Relaxed surfaces of Zr2Mo2C3 (C2/m)

Miller indices refer to the conventional cell with roughly a = 11.0 Å, b = 3.2 Å, c = 5.5 Å, beta = 107.9°. A slab's termination, or an adsorbate's site, needn't be the most stable one. Unless it was free, the lattice is the bulk crystal's, which may come from another functional.

A (31-1) slab (12 C, 8 Mo and 8 Zr atoms), relaxed in r2SCAN:
28
Lattice="6.3549 0 0 2.4508 6.1801 0 0 0 22.5242" pbc="T T F"
C 2.792 3.03 7.729
C 6.036 3.105 7.658
C 2.508 6.17 7.678
Zr 4.524 1.421 7.805
Mo 1.151 1.72 7.783
Zr 4.347 4.672 7.819
Mo 7.666 4.488 8.051
Mo 5.921 3.146 9.858
Zr 0.315 0.059 10.122
C 4.733 1.467 10.062
Zr 2.841 2.877 10.149
C 7.559 4.539 10.107
C 4.376 4.574 10.07
Mo 5.988 5.981 10.329
Mo 4.328 4.612 12.195
Zr 5.024 1.535 12.375
Zr 7.549 4.354 12.402
C 2.756 6.053 12.417
C 3.131 2.946 12.462
C 5.94 6.018 12.454
Mo 1.944 1.266 12.667
Mo 2.65 6.104 14.474
Mo 6.714 2.693 14.741
Zr 3.341 2.992 14.719
Zr 5.968 5.921 14.706
C 5.073 1.382 14.795
C 7.808 4.423 14.846
C 1.829 1.307 14.866

A (31-1) slab with H added as an adsorbate (12 C, 1 H, 8 Mo and 8 Zr atoms), relaxed in r2SCAN with the first 14 atoms held:
29
Lattice="6.3549 0 0 2.4508 6.1801 0 0 0 22.5242" pbc="T T F"
C 6.036 3.105 6.408
C 2.508 6.17 6.428
Mo 1.151 1.72 6.533
C 2.792 3.03 6.479
Zr 4.524 1.421 6.555
Zr 4.347 4.672 6.569
Mo 7.666 4.488 6.801
Mo 5.921 3.146 8.608
C 4.733 1.467 8.812
C 4.376 4.574 8.82
Zr 0.315 0.059 8.872
Zr 2.841 2.877 8.899
C 7.559 4.539 8.857
Mo 5.988 5.981 9.079
Mo 4.317 4.626 10.922
Zr 5.025 1.533 11.126
C 3.142 2.949 11.223
Zr 7.558 4.346 11.158
C 5.945 6.009 11.21
C 2.756 6.065 11.161
Mo 1.963 1.26 11.432
Mo 2.649 6.116 13.21
C 5.089 1.336 13.511
Zr 3.392 2.978 13.48
Zr 5.952 5.852 13.46
C 1.846 1.301 13.618
Mo 6.709 2.721 13.569
C 7.877 4.428 13.584
H 5.292 3.9 14.256

A (31-1) slab with H added as an adsorbate (12 C, 1 H, 8 Mo and 8 Zr atoms), relaxed in r2SCAN with the first 14 atoms held:
29
Lattice="6.3549 0 0 2.4508 6.1801 0 0 0 22.5242" pbc="T T F"
C 6.036 3.105 6.408
C 2.508 6.17 6.428
Mo 1.151 1.72 6.533
C 2.792 3.03 6.479
Zr 4.524 1.421 6.555
Zr 4.347 4.672 6.569
Mo 7.666 4.488 6.801
Mo 5.921 3.146 8.608
C 4.733 1.467 8.812
C 4.376 4.574 8.82
Zr 0.315 0.059 8.872
Zr 2.841 2.877 8.899
C 7.559 4.539 8.857
Mo 5.988 5.981 9.079
Mo 4.321 4.626 10.916
Zr 5.027 1.532 11.132
C 3.143 2.956 11.216
Zr 7.566 4.365 11.15
C 5.951 6.015 11.212
C 2.765 6.056 11.184
Mo 1.949 1.268 11.415
Mo 2.7 6.068 13.268
Mo 6.735 2.667 13.483
Zr 3.369 3.003 13.472
Zr 5.984 5.919 13.453
C 1.853 1.331 13.597
C 5.081 1.368 13.555
C 7.772 4.396 13.58
H 4.048 4.948 14.049

A (31-1) slab with Cl added as an adsorbate (12 C, 1 Cl, 8 Mo and 8 Zr atoms), relaxed in r2SCAN with the first 14 atoms held:
29
Lattice="6.3549 0 0 2.4508 6.1801 0 0 0 22.5242" pbc="T T F"
C 6.036 3.105 6.408
C 2.508 6.17 6.428
Mo 1.151 1.72 6.533
C 2.792 3.03 6.479
Zr 4.524 1.421 6.555
Zr 4.347 4.672 6.569
Mo 7.666 4.488 6.801
Mo 5.921 3.146 8.608
C 4.733 1.467 8.812
C 4.376 4.574 8.82
Zr 0.315 0.059 8.872
Zr 2.841 2.877 8.899
C 7.559 4.539 8.857
Mo 5.988 5.981 9.079
Mo 4.309 4.627 10.93
Zr 5.022 1.542 11.133
C 2.748 6.068 11.148
C 3.132 2.947 11.224
Zr 7.548 4.335 11.165
C 5.945 6.009 11.205
Mo 1.973 1.245 11.415
Mo 2.634 6.128 13.183
C 5.082 1.344 13.497
Zr 3.354 2.986 13.494
Zr 5.964 5.892 13.476
C 1.828 1.321 13.626
Mo 6.726 2.706 13.636
C 7.878 4.434 13.568
Cl 5.167 4.027 15.259

A (31-1) slab with Cl added as an adsorbate (12 C, 1 Cl, 8 Mo and 8 Zr atoms), relaxed in r2SCAN with the first 14 atoms held:
29
Lattice="6.3549 0 0 2.4508 6.1801 0 0 0 22.5242" pbc="T T F"
C 6.036 3.105 6.408
C 2.508 6.17 6.428
Mo 1.151 1.72 6.533
C 2.792 3.03 6.479
Zr 4.524 1.421 6.555
Zr 4.347 4.672 6.569
Mo 7.666 4.488 6.801
Mo 5.921 3.146 8.608
C 4.733 1.467 8.812
C 4.376 4.574 8.82
Zr 0.315 0.059 8.872
Zr 2.841 2.877 8.899
C 7.559 4.539 8.857
Mo 5.988 5.981 9.079
Mo 4.318 4.624 10.95
Zr 5.02 1.536 11.126
C 3.134 2.953 11.211
Zr 7.57 4.381 11.151
C 5.943 6.023 11.207
C 2.763 6.058 11.193
Mo 1.937 1.27 11.404
Mo 2.686 6.078 13.291
Mo 6.73 2.672 13.442
C 5.084 1.351 13.55
Zr 3.349 3.006 13.482
Zr 5.983 5.931 13.465
C 1.854 1.354 13.554
C 7.743 4.396 13.552
Cl 4.162 4.868 15.185

A (31-1) slab (12 C, 8 Mo and 8 Zr atoms), relaxed in HSE06+D4 with the first 14 atoms held:
28
Lattice="6.3549 0 0 2.4508 6.1801 0 0 0 22.5242" pbc="T T F"
C 6.036 3.105 6.408
C 2.508 6.17 6.428
Mo 1.151 1.72 6.533
C 2.792 3.03 6.479
Zr 4.524 1.421 6.555
Zr 4.347 4.672 6.569
Mo 7.666 4.488 6.801
Mo 5.921 3.146 8.608
C 4.733 1.467 8.812
C 4.376 4.574 8.82
Zr 0.315 0.059 8.872
Zr 2.841 2.877 8.899
C 7.559 4.539 8.857
Mo 5.988 5.981 9.079
Mo 4.34 4.614 10.914
Zr 5.038 1.522 11.085
Zr 7.564 4.363 11.119
C 2.783 6.057 11.132
C 3.147 2.947 11.176
C 5.955 6.014 11.17
Mo 1.971 1.266 11.382
Mo 2.682 6.112 13.172
Mo 6.768 2.687 13.425
Zr 3.368 2.989 13.406
Zr 5.999 5.944 13.392
C 5.123 1.39 13.467
C 7.84 4.422 13.527
C 1.862 1.309 13.573

A (31-1) slab with H added as an adsorbate (12 C, 1 H, 8 Mo and 8 Zr atoms), relaxed in HSE06+D4 with the first 14 atoms held:
29
Lattice="6.3549 0 0 2.4508 6.1801 0 0 0 22.5242" pbc="T T F"
C 6.036 3.105 6.408
C 2.508 6.17 6.428
Mo 1.151 1.72 6.533
C 2.792 3.03 6.479
Zr 4.524 1.421 6.555
Zr 4.347 4.672 6.569
Mo 7.666 4.488 6.801
Mo 5.921 3.146 8.608
C 4.733 1.467 8.812
C 4.376 4.574 8.82
Zr 0.315 0.059 8.872
Zr 2.841 2.877 8.899
C 7.559 4.539 8.857
Mo 5.988 5.981 9.079
Mo 4.324 4.634 10.883
Zr 5.038 1.529 11.086
Zr 7.564 4.36 11.128
C 2.779 6.071 11.13
C 3.156 2.955 11.184
C 5.953 6.012 11.172
Mo 1.987 1.271 11.398
Mo 2.669 6.121 13.16
C 5.134 1.341 13.437
Zr 3.421 2.978 13.418
Zr 5.967 5.876 13.394
Mo 6.759 2.724 13.497
C 7.904 4.431 13.517
C 1.874 1.307 13.57
H 5.326 3.902 14.109

A (31-1) slab with H added as an adsorbate (12 C, 1 H, 8 Mo and 8 Zr atoms), relaxed in HSE06+D4 with the first 14 atoms held:
29
Lattice="6.3549 0 0 2.4508 6.1801 0 0 0 22.5242" pbc="T T F"
C 6.036 3.105 6.408
C 2.508 6.17 6.428
Mo 1.151 1.72 6.533
C 2.792 3.03 6.479
Zr 4.524 1.421 6.555
Zr 4.347 4.672 6.569
Mo 7.666 4.488 6.801
Mo 5.921 3.146 8.608
C 4.733 1.467 8.812
C 4.376 4.574 8.82
Zr 0.315 0.059 8.872
Zr 2.841 2.877 8.899
C 7.559 4.539 8.857
Mo 5.988 5.981 9.079
Mo 4.324 4.629 10.883
Zr 5.036 1.524 11.091
Zr 7.577 4.371 11.117
C 2.789 6.06 11.146
C 3.156 2.958 11.18
C 5.96 6.011 11.173
Mo 1.967 1.275 11.382
Mo 2.726 6.066 13.21
Mo 6.778 2.653 13.414
Zr 3.392 2.994 13.412
Zr 6.01 5.93 13.387
C 1.876 1.326 13.548
C 5.114 1.37 13.482
C 7.788 4.379 13.511
H 4.07 4.942 13.944

A (31-1) slab with Cl added as an adsorbate (12 C, 1 Cl, 8 Mo and 8 Zr atoms), relaxed in HSE06+D4 with the first 14 atoms held:
29
Lattice="6.3549 0 0 2.4508 6.1801 0 0 0 22.5242" pbc="T T F"
C 6.036 3.105 6.408
C 2.508 6.17 6.428
Mo 1.151 1.72 6.533
C 2.792 3.03 6.479
Zr 4.524 1.421 6.555
Zr 4.347 4.672 6.569
Mo 7.666 4.488 6.801
Mo 5.921 3.146 8.608
C 4.733 1.467 8.812
C 4.376 4.574 8.82
Zr 0.315 0.059 8.872
Zr 2.841 2.877 8.899
C 7.559 4.539 8.857
Mo 5.988 5.981 9.079
Mo 4.309 4.637 10.895
Zr 5.024 1.539 11.091
Zr 7.546 4.352 11.133
C 2.759 6.074 11.117
C 3.135 2.952 11.185
C 5.944 6.015 11.167
Mo 1.988 1.252 11.378
Mo 2.628 6.145 13.128
C 5.102 1.362 13.422
Zr 3.36 3.001 13.429
Zr 5.949 5.922 13.406
C 7.881 4.447 13.501
C 1.828 1.338 13.577
Mo 6.748 2.719 13.558
Cl 5.197 4.031 15.151
